Relaxed structures from a DFT study of the etch step *NbCl + *Cl → NbCl2(g) (the Nb is an adatom, and takes Cl from the terrace) on Nb(110) with 3.3 Cl per nm² on its terrace

They can include metastable forms and reference structures, such as a clean host or a free molecule. Learned potentials proposed many of the starting structures, and made any amorphous part.

A slab (Cl5Nb65), relaxed in r2SCAN+rVV10 with the first 32 atoms held:
70
Lattice="11.4108 0 0 -3.8036 10.7582 0 0 0 22.5" pbc="T T F"
Nb 0.951 1.345 6
Nb 3.804 1.345 6
Nb 6.656 1.345 6
Nb 9.509 1.345 6
Nb 0 4.034 6
Nb 2.853 4.034 6
Nb 5.705 4.034 6
Nb 8.558 4.034 6
Nb -0.951 6.724 6
Nb 1.902 6.724 6
Nb 4.755 6.724 6
Nb 7.607 6.724 6
Nb -1.902 9.413 6
Nb 0.951 9.413 6
Nb 3.804 9.413 6
Nb 6.656 9.413 6
Nb 0 0 8.329
Nb 2.853 0 8.329
Nb 5.705 0 8.329
Nb 8.558 0 8.329
Nb -0.951 2.69 8.329
Nb 1.902 2.69 8.329
Nb 4.755 2.69 8.329
Nb 7.607 2.69 8.329
Nb -1.902 5.379 8.329
Nb 0.951 5.379 8.329
Nb 3.804 5.379 8.329
Nb 6.656 5.379 8.329
Nb -2.853 8.069 8.329
Nb 0 8.069 8.329
Nb 2.853 8.069 8.329
Nb 5.705 8.069 8.329
Nb 2.837 4.038 10.55
Nb 5.733 3.992 10.631
Nb -0.042 4.059 10.607
Nb 8.573 4.051 10.631
Nb 1.867 6.75 10.618
Nb -1.883 9.423 10.6
Nb 0.946 9.401 10.626
Nb 3.842 1.335 10.705
Nb 6.671 1.334 10.718
Nb 9.508 1.34 10.701
Nb 0.951 1.353 10.671
Nb -0.974 6.73 10.663
Nb 4.771 6.741 10.666
Nb 7.609 6.715 10.675
Nb 3.806 9.423 10.709
Nb 6.662 9.398 10.673
Nb 3.812 5.439 12.726
Nb 1.847 2.779 12.823
Nb 7.675 2.769 12.936
Nb 0.878 5.435 12.891
Nb -0.036 8.113 12.915
Nb 1.867 10.638 12.934
Nb -3.758 10.672 12.915
Nb -0.977 2.779 12.988
Nb 6.662 5.287 12.957
Nb 9.451 5.386 12.962
Nb -2.77 8.125 12.958
Nb 2.806 8.094 13.033
Nb 5.793 8.082 13.037
Nb -0.945 10.718 12.968
Nb 4.793 2.726 13.05
Nb 4.776 10.727 13.114
Nb 2.798 4.411 14.653
Cl 6.608 1.372 14.773
Cl 7.459 6.838 14.803
Cl 10.214 1.053 14.86
Cl 3.115 1.755 14.87
Cl 4.312 8.92 14.941

A slab (Cl5Nb65), relaxed in r2SCAN+rVV10 with the first 32 atoms held:
70
Lattice="11.4108 0 0 -3.8036 10.7582 0 0 0 22.5" pbc="T T F"
Nb 0.951 1.345 6
Nb 3.804 1.345 6
Nb 6.656 1.345 6
Nb 9.509 1.345 6
Nb 0 4.034 6
Nb 2.853 4.034 6
Nb 5.705 4.034 6
Nb 8.558 4.034 6
Nb -0.951 6.724 6
Nb 1.902 6.724 6
Nb 4.755 6.724 6
Nb 7.607 6.724 6
Nb -1.902 9.413 6
Nb 0.951 9.413 6
Nb 3.804 9.413 6
Nb 6.656 9.413 6
Nb 0 0 8.329
Nb 2.853 0 8.329
Nb 5.705 0 8.329
Nb 8.558 0 8.329
Nb -0.951 2.69 8.329
Nb 1.902 2.69 8.329
Nb 4.755 2.69 8.329
Nb 7.607 2.69 8.329
Nb -1.902 5.379 8.329
Nb 0.951 5.379 8.329
Nb 3.804 5.379 8.329
Nb 6.656 5.379 8.329
Nb -2.853 8.069 8.329
Nb 0 8.069 8.329
Nb 2.853 8.069 8.329
Nb 5.705 8.069 8.329
Nb 3.841 1.333 10.611
Nb 6.658 1.318 10.649
Nb -0.043 4.048 10.642
Nb 2.858 4.05 10.551
Nb 1.872 6.744 10.599
Nb 7.601 6.701 10.634
Nb -0.95 6.757 10.632
Nb 0.954 1.321 10.663
Nb 9.521 1.364 10.698
Nb 5.739 4.017 10.706
Nb 8.557 4.027 10.69
Nb 4.742 6.735 10.675
Nb -1.901 9.41 10.686
Nb 0.947 9.413 10.657
Nb 3.796 9.416 10.67
Nb 6.657 9.422 10.692
Nb 1.862 2.647 12.731
Nb 7.595 2.598 12.914
Nb 0.899 5.411 12.88
Nb 3.727 5.41 12.854
Nb -1.911 5.467 12.938
Nb -0.015 8.104 12.92
Nb 5.728 8.062 12.864
Nb 2.978 0.027 12.973
Nb 4.76 2.617 12.982
Nb 6.682 5.427 13.021
Nb 2.748 8.016 12.977
Nb 8.504 7.993 12.954
Nb -3.753 10.752 13.046
Nb 1.925 10.751 12.965
Nb 8.591 0.055 13.071
Nb 10.447 2.708 13.099
Nb 2.446 3.956 14.668
Cl 8.509 4.042 14.8
Cl -2.073 9.529 14.8
Cl 5.034 4.385 14.897
Cl 3.455 9.554 14.852
Cl 10.098 0.937 14.972

A slab (Cl5Nb65), relaxed in r2SCAN+rVV10 with the first 32 atoms held:
70
Lattice="11.4108 0 0 -3.8036 10.7582 0 0 0 22.5" pbc="T T F"
Nb 0.951 1.345 6
Nb 3.804 1.345 6
Nb 6.656 1.345 6
Nb 9.509 1.345 6
Nb 0 4.034 6
Nb 2.853 4.034 6
Nb 5.705 4.034 6
Nb 8.558 4.034 6
Nb -0.951 6.724 6
Nb 1.902 6.724 6
Nb 4.755 6.724 6
Nb 7.607 6.724 6
Nb -1.902 9.413 6
Nb 0.951 9.413 6
Nb 3.804 9.413 6
Nb 6.656 9.413 6
Nb 0 0 8.329
Nb 2.853 0 8.329
Nb 5.705 0 8.329
Nb 8.558 0 8.329
Nb -0.951 2.69 8.329
Nb 1.902 2.69 8.329
Nb 4.755 2.69 8.329
Nb 7.607 2.69 8.329
Nb -1.902 5.379 8.329
Nb 0.951 5.379 8.329
Nb 3.804 5.379 8.329
Nb 6.656 5.379 8.329
Nb -2.853 8.069 8.329
Nb 0 8.069 8.329
Nb 2.853 8.069 8.329
Nb 5.705 8.069 8.329
Nb 2.834 4.025 10.561
Nb 5.721 3.996 10.626
Nb 8.583 4.048 10.645
Nb 1.862 6.761 10.604
Nb -1.884 9.429 10.599
Nb 0.95 9.401 10.609
Nb 3.832 1.322 10.661
Nb 6.673 1.333 10.707
Nb 9.503 1.338 10.695
Nb 0.966 1.35 10.688
Nb -0.024 4.066 10.668
Nb -0.975 6.723 10.671
Nb 4.772 6.75 10.656
Nb 7.606 6.713 10.677
Nb 3.8 9.429 10.704
Nb 6.663 9.398 10.679
Nb 3.815 5.442 12.701
Nb 1.965 2.71 12.876
Nb 7.662 2.765 12.948
Nb 0.889 5.494 12.941
Nb -0.04 8.117 12.9
Nb -3.708 10.661 12.927
Nb -0.922 10.736 12.91
Nb 1.838 10.654 12.95
Nb 4.761 2.704 12.997
Nb 10.39 2.734 13.02
Nb 6.644 5.296 12.959
Nb 9.443 5.398 12.978
Nb -2.801 8.119 12.952
Nb 2.766 8.118 13.009
Nb 5.784 8.058 13.033
Nb 4.757 10.752 13.1
Nb 3.147 4.261 14.671
Cl 6.564 1.393 14.778
Cl 7.485 6.813 14.814
Cl 10.195 0.934 14.865
Cl 0.572 3.817 14.884
Cl 4.281 8.922 14.908

A slab (Cl5Nb65, net moment 0.5 μB), relaxed in r2SCAN+rVV10 with the first 32 atoms held:
70
Lattice="11.4108 0 0 -3.8036 10.7582 0 0 0 22.5" pbc="T T F"
Nb 0.951 1.345 6
Nb 3.804 1.345 6
Nb 6.656 1.345 6
Nb 9.509 1.345 6
Nb 0 4.034 6
Nb 2.853 4.034 6
Nb 5.705 4.034 6
Nb 8.558 4.034 6
Nb -0.951 6.724 6
Nb 1.902 6.724 6
Nb 4.755 6.724 6
Nb 7.607 6.724 6
Nb -1.902 9.413 6
Nb 0.951 9.413 6
Nb 3.804 9.413 6
Nb 6.656 9.413 6
Nb 0 0 8.329
Nb 2.853 0 8.329
Nb 5.705 0 8.329
Nb 8.558 0 8.329
Nb -0.951 2.69 8.329
Nb 1.902 2.69 8.329
Nb 4.755 2.69 8.329
Nb 7.607 2.69 8.329
Nb -1.902 5.379 8.329
Nb 0.951 5.379 8.329
Nb 3.804 5.379 8.329
Nb 6.656 5.379 8.329
Nb -2.853 8.069 8.329
Nb 0 8.069 8.329
Nb 2.853 8.069 8.329
Nb 5.705 8.069 8.329
Nb 2.839 4.04 10.559
Nb 5.731 3.994 10.628
Nb -0.042 4.058 10.609
Nb 8.572 4.05 10.631
Nb 1.87 6.751 10.617
Nb -1.882 9.423 10.599
Nb 0.946 9.401 10.626
Nb 3.841 1.335 10.705
Nb 6.67 1.333 10.716
Nb 9.507 1.34 10.699
Nb 0.949 1.352 10.668
Nb -0.975 6.73 10.661
Nb 4.771 6.741 10.665
Nb 7.608 6.715 10.673
Nb 3.806 9.421 10.709
Nb 6.662 9.399 10.671
Nb 3.807 5.432 12.742
Nb 1.848 2.779 12.824
Nb 7.667 2.766 12.934
Nb 0.872 5.438 12.882
Nb -0.04 8.114 12.918
Nb 1.865 10.639 12.929
Nb -3.757 10.673 12.91
Nb 4.79 2.73 13.041
Nb -0.979 2.777 12.99
Nb 6.655 5.287 12.956
Nb 9.447 5.384 12.961
Nb -2.772 8.125 12.954
Nb 2.805 8.086 13.035
Nb 5.791 8.078 13.031
Nb -0.945 10.717 12.969
Nb 4.774 10.726 13.113
Nb 2.717 4.413 14.686
Cl 6.608 1.367 14.773
Cl 7.463 6.835 14.8
Cl 10.213 1.049 14.859
Cl 3.12 1.762 14.88
Cl 4.312 8.917 14.938

A slab (Cl3Nb64), relaxed in r2SCAN+rVV10 with the first 32 atoms held:
67
Lattice="11.4108 0 0 -3.8036 10.7582 0 0 0 22.5" pbc="T T F"
Nb 0.951 1.345 6
Nb 3.804 1.345 6
Nb 6.656 1.345 6
Nb 9.509 1.345 6
Nb 0 4.034 6
Nb 2.853 4.034 6
Nb 5.705 4.034 6
Nb 8.558 4.034 6
Nb -0.951 6.724 6
Nb 1.902 6.724 6
Nb 4.755 6.724 6
Nb 7.607 6.724 6
Nb -1.902 9.413 6
Nb 0.951 9.413 6
Nb 3.804 9.413 6
Nb 6.656 9.413 6
Nb 0 0 8.329
Nb 2.853 0 8.329
Nb 5.705 0 8.329
Nb 8.558 0 8.329
Nb -0.951 2.69 8.329
Nb 1.902 2.69 8.329
Nb 4.755 2.69 8.329
Nb 7.607 2.69 8.329
Nb -1.902 5.379 8.329
Nb 0.951 5.379 8.329
Nb 3.804 5.379 8.329
Nb 6.656 5.379 8.329
Nb -2.853 8.069 8.329
Nb 0 8.069 8.329
Nb 2.853 8.069 8.329
Nb 5.705 8.069 8.329
Nb 0.008 4.037 10.624
Nb 2.84 4.039 10.633
Nb 5.682 4.029 10.638
Nb 1.894 6.727 10.643
Nb -1.869 9.414 10.615
Nb 0.948 9.401 10.607
Nb 0.955 1.332 10.664
Nb 9.503 1.336 10.727
Nb 3.812 1.352 10.674
Nb 6.664 1.353 10.712
Nb 8.569 4.043 10.656
Nb -0.953 6.715 10.652
Nb 4.746 6.741 10.667
Nb 7.606 6.719 10.695
Nb 3.785 9.422 10.65
Nb 6.666 9.405 10.693
Nb 1.899 2.705 12.853
Nb 4.708 2.766 12.942
Nb -1.843 5.326 12.907
Nb 6.6 5.315 12.927
Nb 0.924 5.36 12.893
Nb 3.746 5.398 12.862
Nb -2.768 8.106 12.942
Nb 0.026 8.058 12.879
Nb 2.823 8.11 12.895
Nb 5.669 8.101 12.919
Nb -3.712 10.692 12.916
Nb -0.923 10.724 12.87
Nb 1.862 10.703 12.941
Nb -0.927 2.74 12.954
Nb 7.603 2.798 12.958
Nb 4.735 10.665 12.992
Cl 9.984 1.017 14.793
Cl 6.292 1.588 14.783
Cl 7.315 6.937 14.754

A slab (Cl5Nb65, net moment 0.2 μB), relaxed in r2SCAN+rVV10 with the first 32 atoms held:
70
Lattice="11.4108 0 0 -3.8036 10.7582 0 0 0 22.5" pbc="T T F"
Nb 0.951 1.345 6
Nb 3.804 1.345 6
Nb 6.656 1.345 6
Nb 9.509 1.345 6
Nb 0 4.034 6
Nb 2.853 4.034 6
Nb 5.705 4.034 6
Nb 8.558 4.034 6
Nb -0.951 6.724 6
Nb 1.902 6.724 6
Nb 4.755 6.724 6
Nb 7.607 6.724 6
Nb -1.902 9.413 6
Nb 0.951 9.413 6
Nb 3.804 9.413 6
Nb 6.656 9.413 6
Nb 0 0 8.329
Nb 2.853 0 8.329
Nb 5.705 0 8.329
Nb 8.558 0 8.329
Nb -0.951 2.69 8.329
Nb 1.902 2.69 8.329
Nb 4.755 2.69 8.329
Nb 7.607 2.69 8.329
Nb -1.902 5.379 8.329
Nb 0.951 5.379 8.329
Nb 3.804 5.379 8.329
Nb 6.656 5.379 8.329
Nb -2.853 8.069 8.329
Nb 0 8.069 8.329
Nb 2.853 8.069 8.329
Nb 5.705 8.069 8.329
Nb 0.919 1.33 10.626
Nb 3.842 1.323 10.605
Nb 9.517 1.359 10.621
Nb 2.861 4.062 10.565
Nb 1.879 6.759 10.584
Nb 0.942 9.409 10.647
Nb 6.68 1.331 10.661
Nb 5.719 3.994 10.673
Nb 8.551 4.045 10.685
Nb -0.032 4.052 10.677
Nb -0.981 6.742 10.703
Nb 4.757 6.722 10.704
Nb 7.602 6.699 10.68
Nb -1.913 9.426 10.667
Nb 3.818 9.41 10.688
Nb 6.662 9.4 10.679
Nb 1.904 2.623 12.69
Nb 7.687 2.652 12.876
Nb 3.706 5.386 12.88
Nb 0.925 5.463 12.933
Nb -0.05 8.131 12.887
Nb 1.915 10.738 12.919
Nb 2.956 0.006 12.977
Nb 11.362 0.04 12.966
Nb 8.631 0.054 12.967
Nb 4.795 2.571 12.961
Nb 10.433 2.666 13.039
Nb 6.622 5.33 13.049
Nb 2.757 8.002 12.954
Nb 8.497 8.047 13.043
Nb 5.701 8.086 12.952
Nb 9.44 5.379 13.06
Nb 2.329 3.914 14.723
Cl 4.055 9.205 14.789
Cl -2.284 9.772 14.834
Cl 4.879 4.226 14.946
Cl -0.286 4.359 14.979
Cl 7.917 6.436 14.952

A slab (Cl5Nb65), relaxed in r2SCAN+rVV10 with the first 32 atoms held:
70
Lattice="11.4108 0 0 -3.8036 10.7582 0 0 0 22.5" pbc="T T F"
Nb 0.951 1.345 6
Nb 3.804 1.345 6
Nb 6.656 1.345 6
Nb 9.509 1.345 6
Nb 0 4.034 6
Nb 2.853 4.034 6
Nb 5.705 4.034 6
Nb 8.558 4.034 6
Nb -0.951 6.724 6
Nb 1.902 6.724 6
Nb 4.755 6.724 6
Nb 7.607 6.724 6
Nb -1.902 9.413 6
Nb 0.951 9.413 6
Nb 3.804 9.413 6
Nb 6.656 9.413 6
Nb 0 0 8.329
Nb 2.853 0 8.329
Nb 5.705 0 8.329
Nb 8.558 0 8.329
Nb -0.951 2.69 8.329
Nb 1.902 2.69 8.329
Nb 4.755 2.69 8.329
Nb 7.607 2.69 8.329
Nb -1.902 5.379 8.329
Nb 0.951 5.379 8.329
Nb 3.804 5.379 8.329
Nb 6.656 5.379 8.329
Nb -2.853 8.069 8.329
Nb 0 8.069 8.329
Nb 2.853 8.069 8.329
Nb 5.705 8.069 8.329
Nb 0.946 1.351 10.648
Nb -0.01 4.002 10.615
Nb 8.575 4.04 10.604
Nb 1.939 6.743 10.576
Nb 4.806 6.718 10.578
Nb 7.592 6.713 10.605
Nb 6.638 1.331 10.693
Nb 9.496 1.346 10.656
Nb 3.821 1.356 10.658
Nb 2.876 4.011 10.67
Nb 5.722 4.003 10.685
Nb -0.989 6.751 10.655
Nb -1.929 9.428 10.706
Nb 0.898 9.402 10.684
Nb 3.81 9.407 10.722
Nb 6.658 9.435 10.717
Nb 0.908 5.356 12.696
Nb 2.81 0.117 12.942
Nb 7.644 2.722 12.946
Nb 10.443 2.677 12.91
Nb 6.799 5.323 12.894
Nb 3.939 5.367 12.923
Nb 9.455 5.403 12.899
Nb 2.915 7.954 12.875
Nb 8.491 7.984 12.936
Nb 8.566 0.088 13.01
Nb 11.364 0.09 13.037
Nb 4.779 2.608 13.011
Nb 1.888 2.68 13.023
Nb 5.717 7.989 12.98
Nb -0.088 8.069 13.044
Nb 1.805 10.686 12.996
Nb 2.042 6.12 14.726
Cl 6.786 1.248 14.819
Cl -1.82 9.338 14.785
Cl 6.105 9.669 14.865
Cl 3.317 3.823 14.964
Cl 1.563 8.606 15.004

A slab (Cl5Nb65, net moment 0.2 μB), relaxed in r2SCAN+rVV10 with the first 32 atoms held:
70
Lattice="11.4108 0 0 -3.8036 10.7582 0 0 0 22.5" pbc="T T F"
Nb 0.951 1.345 6
Nb 3.804 1.345 6
Nb 6.656 1.345 6
Nb 9.509 1.345 6
Nb 0 4.034 6
Nb 2.853 4.034 6
Nb 5.705 4.034 6
Nb 8.558 4.034 6
Nb -0.951 6.724 6
Nb 1.902 6.724 6
Nb 4.755 6.724 6
Nb 7.607 6.724 6
Nb -1.902 9.413 6
Nb 0.951 9.413 6
Nb 3.804 9.413 6
Nb 6.656 9.413 6
Nb 0 0 8.329
Nb 2.853 0 8.329
Nb 5.705 0 8.329
Nb 8.558 0 8.329
Nb -0.951 2.69 8.329
Nb 1.902 2.69 8.329
Nb 4.755 2.69 8.329
Nb 7.607 2.69 8.329
Nb -1.902 5.379 8.329
Nb 0.951 5.379 8.329
Nb 3.804 5.379 8.329
Nb 6.656 5.379 8.329
Nb -2.853 8.069 8.329
Nb 0 8.069 8.329
Nb 2.853 8.069 8.329
Nb 5.705 8.069 8.329
Nb 3.831 1.321 10.649
Nb 2.87 4.038 10.564
Nb 5.75 4.026 10.571
Nb -0.027 4.062 10.605
Nb 3.791 9.391 10.632
Nb 0.927 1.32 10.655
Nb 6.681 1.332 10.681
Nb 9.501 1.336 10.69
Nb 8.561 4.029 10.654
Nb -0.969 6.747 10.678
Nb 1.874 6.737 10.706
Nb 4.772 6.713 10.673
Nb 7.609 6.726 10.67
Nb -1.904 9.434 10.672
Nb 0.952 9.413 10.68
Nb 6.657 9.417 10.688
Nb 1.855 2.65 12.712
Nb 4.848 2.68 12.909
Nb 7.682 2.684 12.906
Nb 3.86 5.283 12.871
Nb -0.029 8.103 12.855
Nb 5.695 8.091 12.874
Nb -0.973 2.803 12.969
Nb 6.63 5.268 12.968
Nb 0.853 5.352 12.965
Nb 9.487 5.398 12.956
Nb 2.882 8.07 12.994
Nb 1.97 10.674 12.974
Nb 4.697 10.659 12.975
Nb 2.853 0.01 13.12
Nb 11.389 0.012 13.06
Nb -2.843 8.132 13.068
Nb 3.007 3.519 14.725
Cl 9.677 1.214 14.809
Cl 7.866 6.438 14.844
Cl 2.381 6.045 14.922
Cl 4.314 1.192 14.986
Cl -2.407 9.798 14.989
